Relaxed structures: Fm-3m Cu(110) on Pnma Pt3Ge2(100)

6 cells of Cu(110) on 1 of Pt3Ge2(100), with [001] along [001]; the film is strained by +0.0% and −3.6% in the plane and +2.4% along its normal. The learned potential PET-MAD placed the film on the substrate, for up to three pairs of terminations. DFT then relaxed up to 6 Å on each side of the interface, with the rest of the substrate held and the rest of the film rigid, and the same atoms of each slab alone.

The interface (60 Cu, 16 Ge and 24 Pt atoms), relaxed in r2SCAN+rVV10:
100
Lattice="6.879 0 0 0 7.5684 0 0 0 38.4" pbc="T T F"
Pt 2.88 1.888 7.478
Pt 5.719 1.89 7.474
Ge 0.861 0.274 7.754
Ge 0.865 3.503 7.766
Ge 4.294 4.021 7.87
Ge 4.297 7.329 7.875
Pt 2.307 5.674 8.143
Pt 6.305 5.672 8.114
Pt 2.555 0.417 9.772
Pt 6.027 0.404 9.754
Pt 2.561 3.363 9.776
Pt 6.018 3.375 9.757
Ge 2.568 5.675 10.731
Ge 6.034 5.675 10.698
Ge 4.311 1.888 10.93
Ge 0.834 1.892 10.973
Pt 0.847 4.233 11.98
Pt 4.312 4.236 11.962
Pt 0.845 7.118 11.982
Pt 4.312 7.115 11.962
Pt 0.631 1.891 13.487
Pt 4.51 1.89 13.468
Ge 2.575 0.188 13.903
Ge 2.576 3.591 13.904
Ge 6.015 3.962 13.983
Ge 6.014 7.387 13.984
Pt 1.062 5.674 14.349
Pt 4.082 5.674 14.335
Pt 0.861 0.466 15.858
Pt 4.289 0.466 15.852
Pt 0.86 3.312 15.857
Pt 4.29 3.312 15.851
Ge 4.279 5.672 16.849
Ge 0.875 5.673 16.852
Ge 2.574 1.888 17.246
Ge 6.013 1.887 17.202
Pt 2.577 4.201 18.049
Pt 6.016 4.215 18.029
Pt 2.577 7.141 18.05
Pt 6.016 7.128 18.029
Cu 0.856 5.669 19.517
Cu 4.298 5.669 19.517
Cu 0.848 0.669 19.609
Cu 4.306 0.67 19.608
Cu 0.848 3.099 19.606
Cu 4.306 3.1 19.607
Cu 2.576 1.884 20.846
Cu 2.577 4.413 20.803
Cu 6.017 4.416 20.803
Cu 2.577 6.923 20.803
Cu 6.016 6.919 20.804
Cu 6.018 1.884 20.856
Cu 0.858 0.617 22.133
Cu 4.296 0.618 22.132
Cu 0.858 3.148 22.133
Cu 4.296 3.148 22.132
Cu 0.859 5.667 22.125
Cu 4.295 5.667 22.125
Cu 2.577 1.882 23.417
Cu 6.017 1.882 23.417
Cu 2.577 4.408 23.41
Cu 6.017 4.408 23.409
Cu 2.577 6.925 23.41
Cu 6.016 6.925 23.409
Cu 0.857 0.62 24.692
Cu 4.297 0.62 24.692
Cu 0.857 3.144 24.692
Cu 4.297 3.144 24.692
Cu 0.857 5.666 24.7
Cu 4.297 5.666 24.7
Cu 2.577 1.882 26.004
Cu 6.017 1.882 26.004
Cu 2.577 4.404 26.004
Cu 6.017 4.404 26.004
Cu 2.577 6.927 26.004
Cu 6.017 6.927 26.004
Cu 0.857 0.62 27.27
Cu 4.296 0.62 27.27
Cu 0.857 3.143 27.27
Cu 4.296 3.143 27.27
Cu 0.857 5.666 27.27
Cu 4.296 5.666 27.27
Cu 2.577 1.883 28.54
Cu 6.016 1.883 28.54
Cu 2.577 4.406 28.54
Cu 6.016 4.406 28.54
Cu 2.577 6.929 28.54
Cu 6.016 6.929 28.54
Cu 0.856 0.619 29.847
Cu 4.295 0.619 29.847
Cu 0.856 3.142 29.847
Cu 4.295 3.142 29.847
Cu 0.856 5.665 29.847
Cu 4.295 5.665 29.847
Cu 2.575 1.879 31.035
Cu 6.014 1.879 31.035
Cu 2.575 4.402 31.035
Cu 6.014 4.402 31.035
Cu 2.575 6.925 31.035
Cu 6.014 6.925 31.035

The slab of Pnma Pt3Ge2(100) alone (16 Ge and 24 Pt atoms), relaxed in r2SCAN+rVV10:
40
Lattice="6.879 0 0 0 7.5684 0 0 0 24" pbc="T T F"
Pt 2.88 1.888 6.781
Pt 5.719 1.89 6.777
Ge 0.861 0.274 7.057
Ge 0.865 3.503 7.069
Ge 4.294 4.021 7.173
Ge 4.297 7.329 7.179
Pt 2.307 5.674 7.446
Pt 6.305 5.672 7.417
Pt 2.555 0.417 9.075
Pt 6.027 0.404 9.057
Pt 2.561 3.363 9.079
Pt 6.018 3.375 9.06
Ge 2.568 5.675 10.034
Ge 6.034 5.675 10.001
Ge 4.311 1.888 10.233
Ge 0.834 1.892 10.276
Pt 0.847 4.233 11.283
Pt 4.312 4.236 11.265
Pt 0.845 7.118 11.285
Pt 4.312 7.115 11.265
Pt 4.488 1.891 12.743
Pt 0.657 1.891 12.77
Ge 2.575 0.157 13.193
Ge 2.575 3.624 13.195
Ge 6.017 3.948 13.287
Ge 6.016 7.404 13.29
Pt 1.019 5.676 13.698
Pt 4.118 5.675 13.669
Pt 0.877 0.502 15.124
Pt 4.275 0.5 15.106
Pt 0.877 3.28 15.124
Pt 4.277 3.281 15.106
Ge 0.875 5.675 16.217
Ge 4.274 5.675 16.189
Ge 6.011 1.89 16.52
Ge 2.58 1.891 16.59
Pt 6.005 4.251 17.122
Pt 6.005 7.098 17.122
Pt 2.585 4.245 17.173
Pt 2.585 7.106 17.172

The strained slab of Fm-3m Cu(110) alone (60 Cu atoms), relaxed in r2SCAN+rVV10:
60
Lattice="6.879 0 0 0 7.5684 0 0 0 25.6" pbc="T T F"
Cu 0.858 0.616 7.076
Cu 4.298 0.616 7.076
Cu 0.858 3.139 7.076
Cu 4.298 3.139 7.076
Cu 0.858 5.662 7.075
Cu 4.298 5.662 7.075
Cu 2.578 1.878 8.26
Cu 6.018 1.877 8.26
Cu 2.578 4.401 8.259
Cu 6.017 4.4 8.26
Cu 2.578 6.923 8.259
Cu 6.017 6.923 8.259
Cu 0.859 0.616 9.575
Cu 4.298 0.616 9.575
Cu 0.858 3.139 9.575
Cu 4.298 3.139 9.575
Cu 0.858 5.662 9.574
Cu 4.298 5.662 9.575
Cu 2.578 1.878 10.854
Cu 6.018 1.878 10.853
Cu 2.578 4.401 10.853
Cu 6.018 4.401 10.853
Cu 2.578 6.923 10.853
Cu 6.018 6.923 10.853
Cu 0.858 0.616 12.145
Cu 4.298 0.616 12.145
Cu 0.858 3.139 12.145
Cu 4.298 3.139 12.145
Cu 0.858 5.662 12.144
Cu 4.298 5.662 12.145
Cu 2.578 1.877 13.438
Cu 6.018 1.877 13.438
Cu 2.578 4.4 13.438
Cu 6.018 4.4 13.438
Cu 2.578 6.923 13.438
Cu 6.018 6.923 13.438
Cu 0.858 0.616 14.704
Cu 4.298 0.616 14.704
Cu 0.858 3.139 14.704
Cu 4.298 3.139 14.704
Cu 0.858 5.662 14.704
Cu 4.298 5.662 14.704
Cu 2.578 1.879 15.973
Cu 6.017 1.879 15.973
Cu 2.578 4.402 15.973
Cu 6.017 4.402 15.973
Cu 2.578 6.925 15.973
Cu 6.017 6.925 15.973
Cu 0.857 0.615 17.281
Cu 4.297 0.615 17.281
Cu 0.857 3.138 17.281
Cu 4.297 3.138 17.281
Cu 0.857 5.66 17.281
Cu 4.297 5.66 17.281
Cu 2.576 1.875 18.469
Cu 6.016 1.875 18.469
Cu 2.576 4.398 18.469
Cu 6.016 4.398 18.469
Cu 2.576 6.921 18.469
Cu 6.016 6.921 18.469

The interface (60 Cu, 16 Ge and 24 Pt atoms), relaxed in r2SCAN+rVV10:
100
Lattice="6.879 0 0 0 7.5684 0 0 0 38.4" pbc="T T F"
Pt 4.282 0.467 7.441
Pt 4.285 3.317 7.435
Pt 0.88 0.466 7.498
Pt 0.875 3.321 7.495
Ge 4.291 5.676 8.078
Ge 0.859 5.676 8.174
Ge 6.006 1.891 8.409
Ge 2.599 1.895 8.454
Pt 2.614 4.285 9.54
Pt 5.977 4.281 9.518
Pt 2.605 7.067 9.541
Pt 5.979 7.068 9.515
Pt 5.869 1.892 10.946
Pt 2.746 1.894 10.976
Ge 0.863 0.166 11.401
Ge 0.864 3.623 11.403
Ge 4.3 3.95 11.483
Ge 4.3 7.405 11.475
Pt 2.407 5.679 11.917
Pt 6.213 5.679 11.882
Pt 6.006 0.446 13.391
Pt 2.591 0.473 13.391
Pt 2.59 3.321 13.399
Pt 6.009 3.348 13.395
Ge 2.551 5.674 14.384
Ge 6.041 5.685 14.415
Ge 0.842 1.899 14.601
Ge 4.322 1.9 14.606
Pt 0.905 4.205 15.621
Pt 4.255 4.238 15.6
Pt 4.234 7.129 15.588
Pt 0.922 7.16 15.606
Pt 4.544 1.899 17.217
Pt 0.567 1.896 17.266
Ge 2.578 0.238 17.435
Ge 2.58 3.598 17.445
Ge 6.007 3.966 17.424
Ge 6.006 7.396 17.375
Pt 0.945 5.706 18.07
Pt 4.179 5.706 18.078
Cu 2.568 1.94 19.398
Cu 5.987 1.959 19.494
Cu 2.557 4.446 19.687
Cu 6 4.503 19.702
Cu 2.556 7.001 19.68
Cu 6.001 6.98 19.686
Cu 0.841 0.71 20.826
Cu 4.277 0.706 20.833
Cu 0.838 3.194 20.837
Cu 4.279 3.198 20.843
Cu 0.853 5.737 20.896
Cu 4.265 5.738 20.892
Cu 2.559 1.953 22.076
Cu 5.999 1.951 22.098
Cu 2.559 4.463 22.18
Cu 6 4.464 22.175
Cu 2.559 7.016 22.176
Cu 6 7.013 22.166
Cu 0.842 0.708 23.437
Cu 4.277 0.708 23.439
Cu 0.843 3.201 23.44
Cu 4.276 3.201 23.441
Cu 4.281 5.739 23.449
Cu 0.839 5.739 23.452
Cu 2.559 1.954 24.711
Cu 5.999 1.955 24.712
Cu 2.56 4.474 24.73
Cu 5.999 4.473 24.727
Cu 2.56 7.005 24.726
Cu 5.999 7.006 24.724
Cu 0.84 0.694 26.022
Cu 4.279 0.694 26.022
Cu 0.84 3.217 26.022
Cu 4.279 3.217 26.022
Cu 0.84 5.739 26.022
Cu 4.279 5.739 26.022
Cu 2.559 1.955 27.289
Cu 5.999 1.955 27.289
Cu 2.559 4.478 27.289
Cu 5.999 4.478 27.289
Cu 2.559 7.001 27.289
Cu 5.999 7.001 27.289
Cu 0.839 0.695 28.558
Cu 4.279 0.695 28.558
Cu 0.839 3.218 28.558
Cu 4.279 3.218 28.558
Cu 0.839 5.741 28.558
Cu 4.279 5.741 28.558
Cu 2.558 1.954 29.866
Cu 5.997 1.954 29.866
Cu 2.558 4.477 29.866
Cu 5.997 4.477 29.866
Cu 2.558 7 29.866
Cu 5.997 7 29.866
Cu 0.838 0.692 31.053
Cu 4.277 0.692 31.053
Cu 0.838 3.214 31.053
Cu 4.277 3.214 31.053
Cu 0.838 5.737 31.053
Cu 4.277 5.737 31.053

The slab of Pnma Pt3Ge2(100) alone (16 Ge and 24 Pt atoms), relaxed in r2SCAN+rVV10:
40
Lattice="6.879 0 0 0 7.5684 0 0 0 24" pbc="T T F"
Pt 0.88 0.466 6.843
Pt 4.282 0.467 6.786
Pt 0.875 3.321 6.84
Pt 4.285 3.317 6.781
Ge 4.291 5.676 7.423
Ge 0.859 5.676 7.52
Ge 2.599 1.895 7.799
Ge 6.006 1.891 7.755
Pt 2.614 4.285 8.885
Pt 5.977 4.281 8.864
Pt 2.605 7.067 8.886
Pt 5.979 7.068 8.86
Pt 2.746 1.894 10.322
Pt 5.869 1.892 10.291
Ge 0.863 0.166 10.746
Ge 0.864 3.623 10.748
Ge 4.3 3.95 10.829
Ge 4.3 7.405 10.82
Pt 6.213 5.679 11.228
Pt 2.407 5.679 11.262
Pt 2.6 0.482 12.743
Pt 6.01 0.471 12.716
Pt 2.599 3.307 12.744
Pt 6.011 3.318 12.717
Ge 6.056 5.679 13.729
Ge 2.568 5.678 13.761
Ge 0.846 1.893 13.979
Ge 4.316 1.894 13.989
Pt 0.862 4.189 14.934
Pt 4.334 4.225 14.917
Pt 4.332 7.131 14.916
Pt 0.864 7.166 14.933
Pt 4.485 1.894 16.536
Pt 0.555 1.893 16.572
Ge 2.551 0.232 16.956
Ge 2.551 3.556 16.954
Ge 5.994 4.022 16.967
Ge 5.994 7.333 16.965
Pt 1.074 5.678 17.213
Pt 3.966 5.678 17.199
